Relaxed structures: I-42d CuAlSe2(103) on R-3m Sr3V2O8(01-15)

1 cell of CuAlSe2(103) on 1 of Sr3V2O8(01-15), with [010] along [2-1-10]; the film is strained by +4.7% and +0.1% in the plane and −1.4% along its normal. The learned potential PET-MAD placed the film on the substrate, for up to three pairs of terminations. DFT then relaxed up to 6 Å on each side of the interface, with the rest of the substrate held and the rest of the film rigid, and the same atoms of each slab alone.

The interface (16 Al, 16 Cu, 48 O, 32 Se, 18 Sr and 12 V atoms), relaxed in r2SCAN+rVV10:
142
Lattice="5.5787 0 0 -2.7894 10.4826 0 0 0 56" pbc="T T F"
O -0.013 1.2 6.761
O 1.436 4.279 7.077
O 4.142 4.297 7.074
O 2.77 8.901 7.401
Sr 2.799 2.402 7.945
V 0.001 4.619 7.888
Sr 2.789 6.345 7.887
V -0.002 0.079 7.964
Sr 0.006 8.785 8.15
O 0.014 6.346 8.164
O 1.433 0.365 8.902
O 4.162 0.375 8.926
O -0.008 3.799 9.394
O 2.785 5.167 9.947
O -1.394 8.023 10.028
O 1.366 8.046 10.055
O 2.784 2.382 10.497
Sr 0.001 1.986 10.989
Sr -0.003 6.054 10.988
V 2.787 8.283 10.975
Sr -0.002 10.318 11.13
V 2.788 3.981 11.153
O 2.801 9.907 11.536
O 1.394 4.191 12.119
O 4.185 4.191 12.119
O 2.789 7.207 12.274
O 0 8.746 12.942
O 1.394 1.278 13.097
O 4.185 1.278 13.097
O 0 6.046 13.665
V 2.789 1.523 14.062
Sr 2.789 5.664 14.125
Sr 0 3.517 14.184
V 0 7.658 14.247
Sr 2.789 9.832 14.154
O 2.789 3.135 14.644
O -1.395 7.902 15.212
O 1.395 7.902 15.212
O 2.789 0.435 15.367
O 0 1.974 16.036
O 1.395 4.99 16.19
O 4.183 4.99 16.19
O 2.789 9.757 16.758
Sr 2.789 3.06 17.248
V 0 5.234 17.155
Sr 0 9.375 17.218
V 0 0.887 17.34
Sr 2.789 7.229 17.278
O 0 6.846 17.738
O 1.395 1.131 18.306
O 4.183 1.131 18.306
O 0 4.146 18.46
O 2.789 5.685 19.129
O -1.389 8.779 19.248
O 1.398 8.833 19.339
O 2.775 2.978 19.869
Sr 2.788 0.435 20.349
Sr -0.04 6.721 20.254
V 2.833 8.987 20.272
Sr -0.028 2.651 20.371
V 2.776 4.6 20.44
O 0.21 0.084 20.995
O 2.911 7.67 21.314
O 1.346 4.768 21.365
O 4.199 4.822 21.36
O 0.581 9.56 22.27
O 3.95 2.1 22.434
O 0.148 6.855 22.767
O 1.206 2.094 23.156
V -0.064 8.447 23.355
Sr -0.057 4.341 23.516
Sr 2.656 6.656 23.476
V 2.796 2.503 23.624
O -1.671 8.772 23.643
Sr 5.222 0.201 23.726
O 2.816 4.164 23.856
O 0.991 8.591 24.779
O 3.457 1.691 25.066
Se -1.066 6.165 25.793
Al 0.055 8.178 26.282
Se -1.377 10.115 26.521
Al 2.785 1.579 26.736
Se 1.463 3.579 26.971
Cu 2.882 5.535 27.47
Se 1.6 7.624 27.999
Cu 2.812 9.667 28.442
Se 4.289 1.235 28.583
Al 0.121 3.188 28.945
Se -1.254 5.131 29.415
Al 0.101 7.112 29.805
Se -1.207 9.128 30.209
Cu 2.903 0.698 30.526
Se 1.498 2.67 30.872
Cu 2.864 4.648 31.291
Se 1.546 6.69 31.666
Al 2.897 8.683 32.038
Se 4.34 0.196 32.425
Al 0.109 2.193 32.801
Se 4.335 4.186 33.173
Cu 0.083 6.222 33.554
Se -1.263 8.239 33.929
Cu 0.075 10.255 34.313
Se 1.546 1.815 34.688
Al 2.897 3.808 35.059
Se 1.551 5.803 35.446
Al 2.898 7.8 35.822
Se 1.545 9.794 36.195
Cu 0.083 1.347 36.576
Se 4.316 3.364 36.951
Cu 0.075 5.38 37.334
Se -1.244 7.422 37.71
Al 0.108 9.416 38.081
Se 1.551 0.928 38.468
Al 2.898 2.925 38.844
Se 1.546 4.919 39.217
Cu 2.872 6.955 39.597
Se 1.527 8.972 39.973
Cu 0.075 0.505 40.356
Se 4.335 2.547 40.731
Al 0.108 4.541 41.103
Se -1.238 6.536 41.49
Al 0.109 8.533 41.866
Se 1.545 0.044 42.238
Cu 2.872 2.08 42.619
Se 1.527 4.097 42.994
Cu 2.864 6.113 43.378
Se 1.546 8.155 43.753
Al -2.682 10.148 44.125
Se 4.33 1.63 44.503
Al 0.137 3.609 44.903
Se -1.26 5.578 45.241
Cu 0.055 7.608 45.674
Se -1.266 9.678 46.03
Cu 3.164 1.135 46.575
Se 1.565 3.136 46.758
Al 2.988 5.105 47.219
Se 1.672 7.226 47.482
Al 2.422 9.506 47.465
Cu -0.416 2.783 48.097
Cu -0.062 6.117 48.426
Se 4.207 0.67 48.668
Se 4.071 4.598 49.218

The strained slab of I-42d CuAlSe2(103) alone (16 Al, 16 Cu and 32 Se atoms), relaxed in r2SCAN+rVV10:
64
Lattice="5.5787 0 0 -2.7894 10.4826 0 0 0 38.4" pbc="T T F"
Se -1.352 6.239 7.195
Se -1.234 10.059 8.162
Al -0.392 7.828 8.441
Se 1.604 3.447 9.107
Cu 3.413 5.914 9.332
Al 2.49 1.317 9.425
Se 1.536 7.591 9.856
Cu -2.538 9.549 10.142
Se 4.472 1.072 10.659
Al 0.147 3.189 10.94
Se -1.241 5.133 11.392
Al 0.167 7.09 11.751
Se -1.216 9.063 12.143
Cu 2.891 0.646 12.435
Se 1.513 2.633 12.877
Cu 2.873 4.607 13.268
Se 1.554 6.649 13.643
Al 2.906 8.642 14.014
Se 4.349 0.154 14.401
Al 0.117 2.152 14.777
Se 4.343 4.145 15.15
Cu 0.091 6.181 15.53
Se -1.254 8.198 15.906
Cu 0.083 10.214 16.289
Se 1.554 1.774 16.665
Al 2.906 3.767 17.036
Se 1.559 5.762 17.423
Al 2.906 7.759 17.799
Se 1.554 9.753 18.171
Cu 0.092 1.306 18.552
Se 4.324 3.323 18.927
Cu 0.083 5.339 19.311
Se -1.235 7.381 19.686
Al 0.116 9.375 20.058
Se 1.559 0.887 20.444
Al 2.906 2.884 20.82
Se 1.554 4.878 21.193
Cu 2.881 6.913 21.574
Se 1.535 8.931 21.949
Cu 0.083 0.464 22.333
Se 4.344 2.506 22.708
Al 0.116 4.5 23.079
Se -1.23 6.495 23.466
Al 0.117 8.492 23.842
Se 1.554 0.003 24.215
Cu 2.881 2.038 24.596
Se 1.535 4.056 24.971
Cu 2.873 6.072 25.354
Se 1.554 8.114 25.73
Al -2.673 10.107 26.101
Se 4.339 1.589 26.479
Al 0.146 3.568 26.88
Se -1.251 5.537 27.218
Cu 0.064 7.567 27.651
Se -1.258 9.637 28.007
Cu 3.173 1.094 28.552
Se 1.573 3.095 28.735
Al 2.996 5.064 29.196
Al 2.43 9.465 29.442
Se 1.681 7.185 29.458
Cu -0.407 2.742 30.073
Cu -0.053 6.076 30.402
Se 4.216 0.629 30.645
Se 4.079 4.557 31.195

The interface (16 Al, 16 Cu, 48 O, 32 Se, 18 Sr and 12 V atoms), relaxed in r2SCAN+rVV10:
142
Lattice="5.5787 0 0 -2.7894 10.4826 0 0 0 56" pbc="T T F"
O -0.013 1.2 6.657
O 1.436 4.279 6.973
O 4.142 4.297 6.971
O 2.77 8.901 7.297
Sr 2.799 2.402 7.842
V 0.001 4.619 7.784
Sr 2.789 6.345 7.784
V -0.002 0.079 7.861
Sr 0.006 8.785 8.046
O 0.014 6.346 8.06
O 1.433 0.365 8.799
O 4.162 0.375 8.822
O -0.008 3.799 9.291
O 2.785 5.167 9.844
O -1.394 8.023 9.925
O 1.366 8.046 9.952
O 2.784 2.382 10.394
Sr 0.001 1.986 10.886
Sr -0.003 6.054 10.885
V 2.787 8.283 10.871
V 2.788 3.981 11.05
Sr -0.002 10.318 11.027
O 2.801 9.907 11.432
O 1.394 4.191 12.015
O 4.185 4.191 12.015
O 2.789 7.207 12.17
O 0 8.746 12.839
O 1.394 1.278 12.993
O 4.185 1.278 12.993
O 0 6.046 13.561
V 2.789 1.523 13.959
Sr 2.789 5.664 14.021
Sr 0 3.517 14.081
V 0 7.658 14.144
Sr 2.789 9.832 14.051
O 2.789 3.135 14.541
O -1.395 7.902 15.109
O 1.395 7.902 15.109
O 2.789 0.435 15.263
O 0 1.974 15.932
O 1.395 4.99 16.087
O 4.183 4.99 16.087
O 2.789 9.757 16.655
Sr 2.789 3.06 17.145
V 0 5.234 17.052
Sr 0 9.375 17.115
V 0 0.887 17.237
Sr 2.789 7.229 17.174
O 0 6.846 17.634
O 1.395 1.131 18.202
O 4.183 1.131 18.202
O 0 4.146 18.357
O 2.789 5.685 19.026
O -1.362 8.714 19.174
O 1.427 8.711 19.195
O 2.745 3.004 19.734
Sr 0 2.593 20.168
Sr 0.012 6.757 20.24
V 2.831 8.908 20.155
Sr 2.784 0.434 20.29
V 2.784 4.61 20.333
O 0.109 0.025 20.785
O 4.198 4.85 21.273
O 1.392 4.871 21.286
O 2.898 7.732 21.37
O 4.041 2.018 22.116
O 0.444 9.322 22.166
O 1.236 2.065 22.33
O 0.038 6.714 22.889
V 2.714 2.263 23.187
Sr 5.287 0.064 23.292
Sr -0.042 4.117 23.275
Sr 2.838 6.422 23.408
V 0.011 8.322 23.463
O 2.752 3.87 23.829
O -1.541 8.636 23.981
O 2.827 0.928 24.229
O 1.308 8.405 24.729
Se -0.254 2.099 25.664
Cu 1.689 0.883 25.789
Se -0.375 6 26.03
Al 0.926 7.979 26.439
Cu 0.764 4.043 26.61
Se -0.164 9.942 27.336
Al 3.978 1.47 27.514
Se 2.67 3.51 27.897
Cu 4.078 5.515 28.093
Se 2.506 7.467 28.324
Cu -1.828 9.402 29.054
Se -0.172 1.069 29.381
Al 1.16 3.071 29.712
Se -0.186 5.061 30.076
Al 1.21 7.03 30.365
Se -0.199 8.979 30.814
Cu 3.917 0.532 31.195
Se 2.572 2.549 31.57
Cu 3.909 4.565 31.953
Se 2.591 6.607 32.329
Al -1.636 8.601 32.7
Se 5.385 0.113 33.087
Al 1.154 2.11 33.463
Se -0.199 4.104 33.836
Cu 1.128 6.14 34.216
Se -0.218 8.157 34.591
Cu 1.12 10.173 34.975
Se 2.591 1.732 35.35
Al 3.942 3.726 35.722
Se 2.596 5.721 36.109
Al -1.636 7.718 36.485
Se 2.591 9.711 36.857
Cu 1.128 1.264 37.238
Se -0.218 3.282 37.613
Cu 1.12 5.298 37.997
Se -0.199 7.34 38.372
Al 1.153 9.333 38.744
Se 2.596 0.846 39.13
Al 3.943 2.843 39.506
Se 2.591 4.836 39.879
Cu -1.661 6.872 40.26
Se 2.572 8.889 40.635
Cu 1.12 0.423 41.019
Se -0.198 2.465 41.394
Al 1.153 4.458 41.765
Se -0.193 6.453 42.152
Al 1.154 8.45 42.528
Se -0.199 10.444 42.901
Cu 3.917 1.997 43.281
Se 2.572 4.014 43.657
Cu 3.916 5.995 44.125
Se 2.616 8.056 44.398
Al -1.58 10.025 44.793
Se -0.197 1.5 45.163
Al 1.194 3.456 45.593
Se -0.059 5.564 45.882
Cu 1.321 7.562 46.399
Se -0.206 9.51 46.679
Al 3.546 5.308 47.124
Cu 4.485 0.674 47.224
Se 2.644 3.189 47.422
Al -2.112 9.255 48.125
Se 2.596 7.037 48.39
Se 5.302 0.384 49.349

The strained slab of I-42d CuAlSe2(103) alone (16 Al, 16 Cu and 32 Se atoms), relaxed in r2SCAN+rVV10:
64
Lattice="5.5787 0 0 -2.7894 10.4826 0 0 0 38.4" pbc="T T F"
Se -0.482 2.044 7.197
Se -0.36 5.966 7.741
Cu 0.954 0.506 7.985
Cu 0.601 3.858 8.311
Se -0.076 9.905 8.902
Al 0.63 7.606 8.973
Al 4.022 1.542 9.201
Se 2.588 3.5 9.647
Cu -1.367 5.492 9.844
Se 2.546 7.45 10.374
Cu -1.681 9.532 10.712
Se -0.229 1.061 11.176
Al 1.16 3.036 11.509
Se -0.219 5.018 11.924
Al 1.153 6.986 12.3
Se -0.224 8.962 12.659
Cu 3.892 0.515 13.04
Se 2.546 2.532 13.415
Cu 3.884 4.548 13.799
Se 2.566 6.591 14.174
Al -1.662 8.584 14.546
Se 5.36 0.096 14.932
Al 1.128 2.094 15.308
Se -0.224 4.087 15.681
Cu 1.103 6.123 16.062
Se -0.243 8.14 16.437
Cu 1.095 10.156 16.821
Se 2.566 1.716 17.196
Al 3.917 3.709 17.567
Se 2.571 5.704 17.954
Al -1.661 7.701 18.33
Se 2.565 9.695 18.703
Cu 1.103 1.248 19.084
Se -0.243 3.265 19.459
Cu 1.095 5.281 19.842
Se -0.224 7.323 20.218
Al 1.128 9.317 20.589
Se 2.571 0.829 20.976
Al 3.918 2.826 21.352
Se 2.565 4.82 21.724
Cu -1.686 6.855 22.105
Se 2.546 8.873 22.48
Cu 1.095 0.406 22.864
Se -0.224 2.448 23.239
Al 1.128 4.442 23.611
Se -0.218 6.436 23.997
Al 1.129 8.434 24.374
Se -0.224 10.427 24.746
Cu 3.892 1.98 25.127
Se 2.547 3.998 25.502
Cu 3.891 5.979 25.971
Se 2.59 8.039 26.244
Al -1.605 10.008 26.639
Se -0.222 1.484 27.008
Al 1.169 3.439 27.438
Se -0.085 5.547 27.727
Cu 1.295 7.545 28.245
Se -0.231 9.493 28.525
Al 3.52 5.292 28.97
Cu 4.46 0.658 29.07
Se 2.619 3.172 29.268
Al -2.137 9.238 29.97
Se 2.571 7.02 30.236
Se 5.277 0.367 31.194
